Relaxed crystal structures

Ca7SnGe12O32 (Cm), relaxed in HSE06:
{"group": "Cm", "cell": {"a": 9.854, "b": 11.734, "c": 11.274, "beta": 109.99}, "sites": [["Sn", "2a", 0.4206, 0, 0.2956], ["Ca", "2a", 0.9167, 0, 0.2751], ["Ca", "2a", 0.5849, 0, 0.7239], ["Ca", "2a", 0.0829, 0, 0.7255], ["Ca", "4b", 0.4182, 0.2489, 0.7799], ["Ca", "4b", 0.5815, 0.2473, 0.218], ["Ge", "2a", -0.0002, 0, -0.0028], ["Ge", "2a", 0.4987, 0, 0.9943], ["Ge", "4b", -0.0002, 0.249, 0.503], ["Ge", "4b", 0.2499, 0.1316, 0.9967], ["Ge", "4b", 0.7505, 0.1318, 0.9981], ["Ge", "4b", 0.2538, 0.3821, 0.5026], ["Ge", "4b", 0.7482, 0.3802, 0.5039], ["O", "2a", 0.199, 0, 0.0878], ["O", "2a", 0.7013, 0, 0.0928], ["O", "2a", 0.8004, 0, 0.9029], ["O", "2a", 0.2971, 0, 0.898], ["O", "4b", 0.2015, 0.2487, 0.5976], ["O", "4b", 0.7985, 0.2482, 0.4064], ["O", "2a", 0.2704, 0, 0.4007], ["O", "2a", 0.7734, 0, 0.3992], ["O", "2a", 0.7314, 0, 0.6048], ["O", "2a", 0.227, 0, 0.6039], ["O", "4b", 0.2682, 0.2512, 0.8932], ["O", "4b", 0.7296, 0.2501, 0.1009], ["O", "4b", 0.4449, 0.1139, 0.0847], ["O", "4b", 0.945, 0.1102, 0.0963], ["O", "4b", 0.4458, 0.3599, 0.6003], ["O", "4b", 0.9434, 0.3605, 0.5976], ["O", "4b", 0.5577, 0.109, 0.8978], ["O", "4b", 0.0545, 0.1108, 0.8993], ["O", "4b", 0.5553, 0.359, 0.4033], ["O", "4b", 0.0577, 0.3611, 0.4085]]}

Ca11Pb2Ge17O48 (P1), relaxed in HSE06:
{"group": "P1", "cell": {"a": 10.468, "b": 10.466, "c": 10, "alpha": 100.7, "beta": 100.7, "gamma": 114.94}, "sites": [["Pb", "1a", 0.2838, 0.286, 0.4195], ["Pb", "1a", 0.6669, 0.3317, -0.0012], ["Ge", "1a", -0.0047, -0.0041, -0.002], ["Ge", "1a", -0.0068, -0.0069, 0.4981], ["Ge", "1a", 0.672, 0.3355, 0.5006], ["Ge", "1a", 0.3321, 0.6674, -0.001], ["Ge", "1a", 0.3339, 0.6723, 0.5002], ["Ge", "1a", 0.9087, 0.0822, 0.2489], ["Ge", "1a", 0.9107, 0.0842, 0.7493], ["Ge", "1a", 0.5795, 0.4246, 0.2571], ["Ge", "1a", 0.5808, 0.4277, 0.7441], ["Ge", "1a", 0.2408, 0.7517, 0.249], ["Ge", "1a", 0.2475, 0.7584, 0.7493], ["Ge", "1a", 0.0797, 0.905, 0.2482], ["Ge", "1a", 0.088, 0.9133, 0.7496], ["Ge", "1a", 0.752, 0.2383, 0.2585], ["Ge", "1a", 0.7609, 0.2473, 0.7401], ["Ge", "1a", 0.4237, 0.5864, 0.2489], ["Ge", "1a", 0.42, 0.5817, 0.7518], ["Ca", "1a", 0.2732, 0.2774, 0.9142], ["Ca", "1a", 0.9464, 0.613, 0.4217], ["Ca", "1a", 0.949, 0.6139, 0.912], ["Ca", "1a", 0.6104, 0.9434, 0.4186], ["Ca", "1a", 0.6103, 0.9425, 0.9141], ["Ca", "1a", 0.7208, 0.7249, 0.0824], ["Ca", "1a", 0.7212, 0.7237, 0.582], ["Ca", "1a", 0.3831, 0.052, 0.0885], ["Ca", "1a", 0.3842, 0.0546, 0.5769], ["Ca", "1a", 0.0583, 0.3869, 0.0863], ["Ca", "1a", 0.0572, 0.3866, 0.5809], ["O", "1a", 0.0861, 0.0877, 0.197], ["O", "1a", 0.0931, 0.0915, 0.7003], ["O", "1a", 0.7622, 0.4314, 0.2198], ["O", "1a", 0.7705, 0.4315, 0.6959], ["O", "1a", 0.43, 0.763, 0.2004], ["O", "1a", 0.4283, 0.768, 0.7016], ["O", "1a", 0.8981, 0.8967, 0.2959], ["O", "1a", 0.9004, 0.9028, 0.799], ["O", "1a", 0.5709, 0.2363, 0.3052], ["O", "1a", 0.5701, 0.2385, 0.7782], ["O", "1a", 0.2371, 0.5738, 0.2989], ["O", "1a", 0.2384, 0.5711, 0.7983], ["O", "1a", 0.399, 0.4074, 0.2747], ["O", "1a", 0.3987, 0.399, 0.7695], ["O", "1a", 0.0572, 0.722, 0.2658], ["O", "1a", 0.0655, 0.7319, 0.7688], ["O", "1a", 0.7302, 0.0584, 0.2768], ["O", "1a", 0.7306, 0.0667, 0.7699], ["O", "1a", 0.6049, 0.6052, 0.2302], ["O", "1a", 0.5973, 0.6058, 0.7211], ["O", "1a", 0.2638, 0.9332, 0.2303], ["O", "1a", 0.2709, 0.9402, 0.7294], ["O", "1a", 0.9319, 0.265, 0.2291], ["O", "1a", 0.9392, 0.2629, 0.7195], ["O", "1a", 0.0117, 0.1604, 0.4433], ["O", "1a", 0.0221, 0.1689, 0.943], ["O", "1a", 0.6906, 0.5056, 0.4476], ["O", "1a", 0.6977, 0.5214, 0.9302], ["O", "1a", 0.3555, 0.839, 0.4417], ["O", "1a", 0.3555, 0.8373, 0.943], ["O", "1a", 0.1589, 0.0073, 0.4421], ["O", "1a", 0.1671, 0.0213, 0.9429], ["O", "1a", 0.8407, 0.3571, 0.4465], ["O", "1a", 0.8554, 0.3626, 0.9304], ["O", "1a", 0.5033, 0.6944, 0.4436], ["O", "1a", 0.5035, 0.6924, 0.943], ["O", "1a", 0.9721, 0.8253, 0.0542], ["O", "1a", 0.9715, 0.8256, 0.5584], ["O", "1a", 0.6352, 0.145, 0.0694], ["O", "1a", 0.6453, 0.1627, 0.5514], ["O", "1a", 0.3101, 0.4975, 0.0559], ["O", "1a", 0.3094, 0.5041, 0.5595], ["O", "1a", 0.824, 0.9721, 0.0546], ["O", "1a", 0.8247, 0.9693, 0.557], ["O", "1a", 0.4793, 0.3046, 0.0688], ["O", "1a", 0.5036, 0.3148, 0.5563], ["O", "1a", 0.1636, 0.6433, 0.0561], ["O", "1a", 0.1639, 0.6463, 0.5566]]}

Ca6Ge8SbO24 (C2), relaxed in r2SCAN:
{"group": "C2", "cell": {"a": 11.145, "b": 18.239, "c": 9.852, "beta": 110.57}, "sites": [["Sb", "2a", 0, 0.0996, 0], ["Sb", "2b", 0, 0.4262, 0.5], ["Ge", "2a", 0, 0.2601, 0], ["Ge", "2a", 0, 0.4298, 0], ["Ge", "2a", 0, 0.5817, 0], ["Ge", "2a", 0, 0.7524, 0], ["Ge", "2a", 0, 0.9071, 0], ["Ge", "2b", 0, 0.0737, 0.5], ["Ge", "2b", 0, 0.2239, 0.5], ["Ge", "2b", 0, 0.5861, 0.5], ["Ge", "2b", 0, 0.7539, 0.5], ["Ge", "2b", 0, 0.906, 0.5], ["Ge", "4c", 0.0044, 0.9926, 0.2498], ["Ge", "4c", 0.0093, 0.339, 0.2533], ["Ge", "4c", 0.0001, 0.6667, 0.2492], ["Ca", "4c", 0.2717, 0.9999, 0.1642], ["Ca", "4c", 0.2753, 0.0002, 0.6717], ["Ca", "4c", 0.2814, 0.3336, 0.1655], ["Ca", "4c", 0.2794, 0.3315, 0.6684], ["Ca", "4c", 0.2789, 0.6672, 0.1755], ["Ca", "4c", 0.2759, 0.6667, 0.6701], ["O", "4c", 0.1022, 0.9795, 0.9439], ["O", "4c", 0.0973, -0.0066, 0.4559], ["O", "4c", 0.0948, 0.3384, 0.9477], ["O", "4c", 0.1114, 0.3538, 0.4463], ["O", "4c", 0.097, 0.666, 0.9531], ["O", "4c", 0.0976, 0.6677, 0.4532], ["O", "4c", 0.3963, 0.0051, 0.0219], ["O", "4c", 0.3939, 0.0095, 0.52], ["O", "4c", 0.3962, 0.3272, 0.0184], ["O", "4c", 0.3952, 0.329, 0.5197], ["O", "4c", 0.3888, 0.688, 0.0192], ["O", "4c", 0.3907, 0.6549, 0.5135], ["O", "4c", 0.114, 0.0662, 0.2253], ["O", "4c", 0.0968, 0.0674, 0.6986], ["O", "4c", 0.1021, 0.2668, 0.2025], ["O", "4c", 0.0843, 0.262, 0.674], ["O", "4c", 0.0999, 0.4112, 0.1893], ["O", "4c", 0.1047, 0.4063, 0.7059], ["O", "4c", 0.1006, 0.5951, 0.1964], ["O", "4c", 0.098, 0.5956, 0.6971], ["O", "4c", 0.101, 0.7372, 0.1972], ["O", "4c", 0.0977, 0.7387, 0.6964], ["O", "4c", 0.1049, 0.9222, 0.198], ["O", "4c", 0.0954, 0.9221, 0.6914]]}

Ca6Ge8SbO24 (P1), relaxed in HSE06:
{"group": "P1", "cell": {"a": 10.717, "b": 10.792, "c": 9.81, "alpha": 100.8, "beta": 100.58, "gamma": 117.59}, "sites": [["Sb", "1a", 0.8897, 0.0671, 0.9998], ["Sb", "1a", 0.5775, 0.4309, 0.5], ["Ge", "1a", 0.7417, 0.2513, -0.011], ["Ge", "1a", 0.5587, 0.4279, 0.0054], ["Ge", "1a", 0.4154, 0.583, -0.0001], ["Ge", "1a", 0.2502, 0.7477, -0.0001], ["Ge", "1a", 0.0902, 0.8865, 0.0066], ["Ge", "1a", 0.9291, 0.0758, 0.4953], ["Ge", "1a", 0.779, 0.2223, 0.4934], ["Ge", "1a", 0.4127, 0.5849, 0.4996], ["Ge", "1a", 0.2458, 0.7546, 0.5011], ["Ge", "1a", 0.0999, 0.9117, 0.5093], ["Ge", "1a", 0.0157, 0.9925, 0.2521], ["Ge", "1a", 0.0045, 0.999, 0.7525], ["Ge", "1a", 0.6686, 0.3513, 0.248], ["Ge", "1a", 0.661, 0.3351, 0.7464], ["Ge", "1a", 0.3346, 0.6688, 0.2512], ["Ge", "1a", 0.3283, 0.6609, 0.7472], ["Ca", "1a", 0.2705, 0.272, 0.1637], ["Ca", "1a", 0.7213, 0.7238, 0.8354], ["Ca", "1a", 0.2826, 0.2796, 0.6747], ["Ca", "1a", 0.7246, 0.7275, 0.3296], ["Ca", "1a", 0.9437, 0.6117, 0.1675], ["Ca", "1a", 0.4014, 0.0489, 0.8443], ["Ca", "1a", 0.9507, 0.6156, 0.6706], ["Ca", "1a", 0.3936, 0.0546, 0.3351], ["Ca", "1a", 0.6153, 0.9519, 0.1645], ["Ca", "1a", 0.0484, 0.3809, 0.8309], ["Ca", "1a", 0.6094, 0.944, 0.6699], ["Ca", "1a", 0.0553, 0.3848, 0.3186], ["O", "1a", 0.0807, 0.1102, 0.9479], ["O", "1a", 0.9227, 0.8635, 0.058], ["O", "1a", 0.1095, 0.0931, 0.4561], ["O", "1a", 0.9172, 0.8999, 0.5467], ["O", "1a", 0.7849, 0.4228, 0.9397], ["O", "1a", 0.5537, 0.2613, 0.0498], ["O", "1a", 0.7584, 0.4706, 0.4417], ["O", "1a", 0.5372, 0.2516, 0.554], ["O", "1a", 0.4271, 0.7587, 0.9526], ["O", "1a", 0.2345, 0.569, 0.0479], ["O", "1a", 0.4292, 0.7641, 0.4543], ["O", "1a", 0.2321, 0.5667, 0.5435], ["O", "1a", 0.3828, 0.4023, 0.0203], ["O", "1a", 0.5939, 0.6085, 0.9804], ["O", "1a", 0.3878, 0.4066, 0.5204], ["O", "1a", 0.5969, 0.6175, 0.4811], ["O", "1a", 0.0692, 0.7124, 0.0188], ["O", "1a", 0.2722, 0.9248, 0.9816], ["O", "1a", 0.0702, 0.7313, 0.5265], ["O", "1a", 0.2799, 0.9368, 0.4869], ["O", "1a", 0.6405, 0.0715, -0.0013], ["O", "1a", 0.9181, 0.2608, 0.9808], ["O", "1a", 0.7387, 0.0464, 0.5095], ["O", "1a", 0.952, 0.2572, 0.4703], ["O", "1a", 0.0457, 0.1683, 0.213], ["O", "1a", 0.8187, 0.9501, 0.7724], ["O", "1a", 0.0293, 0.1675, 0.6909], ["O", "1a", 0.8394, 0.9664, 0.299], ["O", "1a", 0.829, 0.363, 0.1941], ["O", "1a", 0.6291, 0.1644, 0.7803], ["O", "1a", 0.8281, 0.3489, 0.6645], ["O", "1a", 0.6517, 0.1798, 0.3242], ["O", "1a", 0.6963, 0.5201, 0.187], ["O", "1a", 0.5056, 0.3292, 0.8146], ["O", "1a", 0.7091, 0.518, 0.7064], ["O", "1a", 0.4898, 0.3064, 0.2942], ["O", "1a", 0.5033, 0.6957, 0.1968], ["O", "1a", 0.3005, 0.493, 0.803], ["O", "1a", 0.4997, 0.6916, 0.6973], ["O", "1a", 0.3046, 0.4978, 0.3018], ["O", "1a", 0.3645, 0.8378, 0.1979], ["O", "1a", 0.1599, 0.6324, 0.8023], ["O", "1a", 0.3576, 0.831, 0.6961], ["O", "1a", 0.163, 0.6414, 0.3052], ["O", "1a", 0.1853, 0.025, 0.1921], ["O", "1a", 0.9878, 0.8349, 0.8135], ["O", "1a", 0.1807, 0.0297, 0.7047], ["O", "1a", 0.9912, 0.8301, 0.3144]]}

Ca11Pt2Ge17O48 (P1), relaxed in HSE06:
{"group": "P1", "cell": {"a": 10.43, "b": 10.431, "c": 9.897, "alpha": 100.8, "beta": 100.35, "gamma": 115.66}, "sites": [["Pt", "1a", 0.2272, 0.2952, 0.3751], ["Pt", "1a", 0.6633, 0.3324, 0.0018], ["Ge", "1a", 0.0016, 0.0022, 0.9984], ["Ge", "1a", -0.0004, 0.9961, 0.4986], ["Ge", "1a", 0.6682, 0.3354, 0.5055], ["Ge", "1a", 0.3339, 0.666, 0.9985], ["Ge", "1a", 0.3318, 0.6675, 0.4975], ["Ge", "1a", 0.9044, 0.0853, 0.2498], ["Ge", "1a", 0.9138, 0.0887, 0.75], ["Ge", "1a", 0.573, 0.4171, 0.2614], ["Ge", "1a", 0.5765, 0.4229, 0.7459], ["Ge", "1a", 0.2426, 0.7517, 0.2487], ["Ge", "1a", 0.2454, 0.7556, 0.749], ["Ge", "1a", 0.0913, 0.9127, 0.2496], ["Ge", "1a", 0.0885, 0.9119, 0.7477], ["Ge", "1a", 0.7501, 0.2441, 0.2563], ["Ge", "1a", 0.7575, 0.2472, 0.7461], ["Ge", "1a", 0.4187, 0.5813, 0.2494], ["Ge", "1a", 0.4203, 0.5775, 0.7481], ["Ca", "1a", 0.2778, 0.278, 0.9156], ["Ca", "1a", 0.9446, 0.611, 0.4185], ["Ca", "1a", 0.9453, 0.6121, 0.9178], ["Ca", "1a", 0.6082, 0.9435, 0.4207], ["Ca", "1a", 0.6115, 0.9445, 0.9151], ["Ca", "1a", 0.7188, 0.7204, 0.0856], ["Ca", "1a", 0.7197, 0.7234, 0.5821], ["Ca", "1a", 0.3864, 0.0544, 0.086], ["Ca", "1a", 0.385, 0.065, 0.5734], ["Ca", "1a", 0.0541, 0.3872, 0.0856], ["Ca", "1a", 0.0572, 0.3894, 0.5818], ["O", "1a", 0.1076, 0.1003, 0.2077], ["O", "1a", 0.0981, 0.0945, 0.6996], ["O", "1a", 0.7566, 0.4255, 0.2114], ["O", "1a", 0.7744, 0.4319, 0.7013], ["O", "1a", 0.4308, 0.7629, 0.2004], ["O", "1a", 0.4289, 0.7566, 0.6981], ["O", "1a", 0.8951, 0.9084, 0.2984], ["O", "1a", 0.9025, 0.9054, 0.7986], ["O", "1a", 0.5669, 0.2352, 0.3063], ["O", "1a", 0.5722, 0.2398, 0.7924], ["O", "1a", 0.2338, 0.5738, 0.2963], ["O", "1a", 0.2388, 0.5678, 0.7959], ["O", "1a", 0.3872, 0.399, 0.2823], ["O", "1a", 0.3966, 0.399, 0.773], ["O", "1a", 0.0557, 0.7228, 0.261], ["O", "1a", 0.0634, 0.73, 0.7702], ["O", "1a", 0.7273, 0.0616, 0.2768], ["O", "1a", 0.731, 0.0627, 0.769], ["O", "1a", 0.598, 0.5972, 0.232], ["O", "1a", 0.6032, 0.6072, 0.7285], ["O", "1a", 0.2717, 0.9349, 0.231], ["O", "1a", 0.2709, 0.9372, 0.7254], ["O", "1a", 0.9284, 0.2668, 0.227], ["O", "1a", 0.9418, 0.2708, 0.7296], ["O", "1a", 0.0398, 0.18, 0.4386], ["O", "1a", 0.0277, 0.1732, 0.9452], ["O", "1a", 0.6922, 0.5069, 0.4491], ["O", "1a", 0.6924, 0.5104, 0.9374], ["O", "1a", 0.3546, 0.8386, 0.4442], ["O", "1a", 0.3576, 0.8374, 0.9413], ["O", "1a", 0.1587, 0.0039, 0.4418], ["O", "1a", 0.1711, 0.0241, 0.942], ["O", "1a", 0.8386, 0.3586, 0.4472], ["O", "1a", 0.8412, 0.3582, 0.9395], ["O", "1a", 0.5031, 0.6944, 0.443], ["O", "1a", 0.5056, 0.6931, 0.9444], ["O", "1a", 0.9773, 0.8344, 0.058], ["O", "1a", 0.9684, 0.8241, 0.5566], ["O", "1a", 0.6348, 0.1539, 0.0644], ["O", "1a", 0.6429, 0.161, 0.5555], ["O", "1a", 0.308, 0.4942, 0.0562], ["O", "1a", 0.3061, 0.4889, 0.5435], ["O", "1a", 0.8321, 0.9789, 0.0569], ["O", "1a", 0.8328, 0.9814, 0.5539], ["O", "1a", 0.4851, 0.3055, 0.0687], ["O", "1a", 0.5016, 0.3139, 0.5593], ["O", "1a", 0.1632, 0.6416, 0.0531], ["O", "1a", 0.1619, 0.6403, 0.556]]}

Ca7SnGe12O32 (Cm), relaxed in HSE06:
{"group": "Cm", "cell": {"a": 9.983, "b": 11.689, "c": 11.278, "beta": 110.03}, "sites": [["Ge", "2a", 0.425, 0, 0.315], ["Ca", "2a", 0.9075, 0, 0.2782], ["Ca", "2a", 0.5788, 0, 0.7267], ["Ca", "2a", 0.0849, 0, 0.7259], ["Ca", "4b", 0.4135, 0.249, 0.7815], ["Ca", "4b", 0.5758, 0.2437, 0.2206], ["Sn", "2a", -0.0026, 0, 1.0015], ["Ge", "2a", 0.4942, 0, 0.9967], ["Ge", "4b", -0.0048, 0.2483, 0.5045], ["Ge", "4b", 0.2521, 0.1318, 0.999], ["Ge", "4b", 0.7409, 0.1328, 1.002], ["Ge", "4b", 0.2486, 0.3822, 0.5062], ["Ge", "4b", 0.7459, 0.3789, 0.5025], ["O", "2a", 0.2101, 0, 0.0911], ["O", "2a", 0.693, 0, 0.0961], ["O", "2a", 0.7849, 0, 0.9053], ["O", "2a", 0.2977, 0, 0.8974], ["O", "4b", 0.1965, 0.2511, 0.5973], ["O", "4b", 0.7933, 0.2469, 0.408], ["O", "2a", 0.2783, 0, 0.4011], ["O", "2a", 0.7665, 0, 0.4021], ["O", "2a", 0.7274, 0, 0.6089], ["O", "2a", 0.223, 0, 0.5997], ["O", "4b", 0.2707, 0.2548, 0.8983], ["O", "4b", 0.719, 0.2534, 0.101], ["O", "4b", 0.4429, 0.1147, 0.0863], ["O", "4b", 0.9322, 0.1152, 0.1077], ["O", "4b", 0.4412, 0.3613, 0.6001], ["O", "4b", 0.9378, 0.3593, 0.5992], ["O", "4b", 0.5519, 0.11, 0.8995], ["O", "4b", 0.06, 0.1155, 0.8941], ["O", "4b", 0.5539, 0.3581, 0.4044], ["O", "4b", 0.0487, 0.3664, 0.4109]]}
